Relaxed point defects in As2Se3 (C2/m)

Each is one defect in a periodic cell, named by the atoms that it adds and removes. Nearby atoms may have rearranged, and its site needn't be the most stable one. Unless it was free, the lattice is the bulk crystal's, which may come from another functional.

One interstitial H atom (As20HSe30, charge +1), loosely relaxed in r2SCAN+rVV10:
51
Lattice="-0.8041 0 9.469 6.8384 -9.3341 0.0139 6.8384 9.3341 0.0139" pbc="T T T"
Se 5.022 -5.595 0.319
Se 5.084 -1.866 0.289
H 0.362 -0.001 0.268
Se 5.084 1.869 0.288
Se 5.022 5.596 0.32
Se 11.813 0 0.387
As 9.526 -3.714 1.311
As 2.695 -1.883 1.337
As 2.693 1.885 1.337
As 9.525 3.716 1.31
As 9.458 0.001 1.396
Se 7.092 -3.757 2.747
Se 7.068 0 2.729
Se 7.091 3.756 2.745
Se 7.137 -7.452 2.76
Se 7.138 7.451 2.761
Se 3.499 -3.735 3.221
Se 10.266 -1.856 3.222
Se 3.479 -0.002 3.193
Se 10.266 1.855 3.223
Se 3.499 3.734 3.221
As 8.106 -5.598 4.138
As 8.037 -1.883 4.098
As 1.27 0 4.114
As 8.035 1.882 4.097
As 8.105 5.596 4.137
As 4.732 -1.988 5.326
As 4.732 1.988 5.326
As 4.839 -5.656 5.427
As 4.838 5.655 5.427
As 11.682 0 5.46
Se 9.437 -3.704 6.308
Se 2.573 -1.893 6.27
Se 9.446 0 6.338
Se 2.574 1.893 6.27
Se 9.438 3.705 6.311
Se 5.783 -3.766 6.738
Se 5.783 3.765 6.738
Se 5.81 -7.489 6.819
Se 5.725 0 6.786
Se 5.81 7.488 6.819
As 3.699 0 8.131
As 3.344 -3.767 8.163
As 10.189 -1.853 8.211
As 10.19 1.851 8.211
As 3.344 3.765 8.163
Se 7.864 -5.598 9.2
Se 7.847 -1.88 9.208
Se 0.961 -0.002 9.179
Se 7.848 1.878 9.208
Se 7.864 5.595 9.199

One interstitial H atom (As20HSe30, charge -1), loosely relaxed in r2SCAN+rVV10:
51
Lattice="-0.8041 0 9.469 6.8384 -9.3341 0.0139 6.8384 9.3341 0.0139" pbc="T T T"
Se 5.037 -5.581 0.224
Se 5.036 -1.884 0.224
Se 5.001 5.602 0.223
Se 11.884 0.058 0.302
Se 5.045 1.813 0.288
As 9.557 -3.733 1.284
As 2.714 -1.882 1.282
As 9.59 0.013 1.278
As 2.751 1.857 1.264
As 9.553 3.75 1.296
Se 7.149 3.714 2.645
Se 7.147 7.486 2.645
Se 7.106 -7.427 2.756
Se 7.138 -3.734 2.785
Se 7.107 -0.039 2.754
Se 3.541 -3.734 3.068
Se 10.388 -1.882 3.227
Se 3.472 -0.028 3.212
Se 10.312 1.894 3.225
Se 3.55 3.747 3.21
As 1.229 0.011 4.047
As 8.109 5.6 4.017
As 8.153 -5.588 4.12
As 8.151 -1.879 4.119
As 8.069 1.856 4.061
H 6.101 5.601 4.388
As 4.73 5.599 5.159
As 4.767 1.866 5.339
As 4.7 -5.612 5.374
As 4.698 -1.856 5.374
As 11.604 0 5.354
Se 9.374 -0.005 6.248
Se 2.536 1.873 6.233
Se 2.479 -1.862 6.274
Se 9.319 3.729 6.285
Se 8.977 -3.734 6.581
Se 5.691 3.787 6.624
Se 5.687 7.412 6.626
Se 5.76 -7.462 6.722
Se 5.76 -0.005 6.721
Se 5.632 -3.733 6.754
As 10.077 -1.97 8.025
As 3.241 3.836 8.012
As 3.284 -3.735 8.086
As 3.386 0.02 8.191
As 10.227 1.846 8.206
Se 7.832 -5.631 9.25
Se 1.03 0.039 9.174
Se 7.87 1.825 9.19
Se 7.784 5.599 9.21
Se 7.83 -1.837 9.251

One interstitial H atom (As20HSe30, atomic moments summing to 0.7 μB), loosely relaxed in r2SCAN+rVV10:
51
Lattice="-0.8041 0 9.469 6.8384 -9.3341 0.0139 6.8384 9.3341 0.0139" pbc="T T T"
Se 5.029 1.863 0.249
Se 5.043 -5.601 0.251
Se 5.041 -1.864 0.251
Se 11.869 0.007 0.262
Se 5.001 5.602 0.251
As 9.562 -3.732 1.314
As 2.719 -1.865 1.288
As 9.574 0.014 1.265
As 2.735 1.855 1.252
As 9.56 3.734 1.302
Se 7.11 -7.444 2.717
Se 7.101 -3.733 2.739
Se 7.111 -0.023 2.716
Se 7.135 3.721 2.651
Se 7.133 7.479 2.651
Se 3.514 -3.734 3.119
Se 10.342 -1.896 3.239
Se 3.476 -0.017 3.199
Se 10.317 1.883 3.213
Se 3.503 3.761 3.222
As 1.233 0.011 4.042
As 8.097 5.6 4.018
As 8.087 -5.591 4.093
As 8.086 -1.876 4.093
As 8.074 1.856 4.055
H 5.93 5.601 4.365
As 4.774 1.856 5.341
As 4.688 5.6 5.303
As 4.753 -5.606 5.376
As 4.752 -1.86 5.377
As 11.611 0.009 5.356
Se 2.547 1.867 6.24
Se 2.526 -1.869 6.272
Se 9.385 0.001 6.255
Se 9.365 3.737 6.284
Se 9.006 -3.734 6.519
Se 5.727 3.778 6.645
Se 5.725 7.42 6.647
Se 5.767 -7.474 6.727
Se 5.714 -3.733 6.75
Se 5.767 0.007 6.727
As 3.308 -3.734 8.124
As 10.103 -1.924 8.078
As 3.266 3.789 8.065
As 3.375 0.007 8.159
As 10.216 1.859 8.173
Se 7.844 -5.622 9.211
Se 7.842 -1.847 9.212
Se 1.03 0.021 9.171
Se 7.87 1.843 9.186
Se 7.829 5.598 9.191
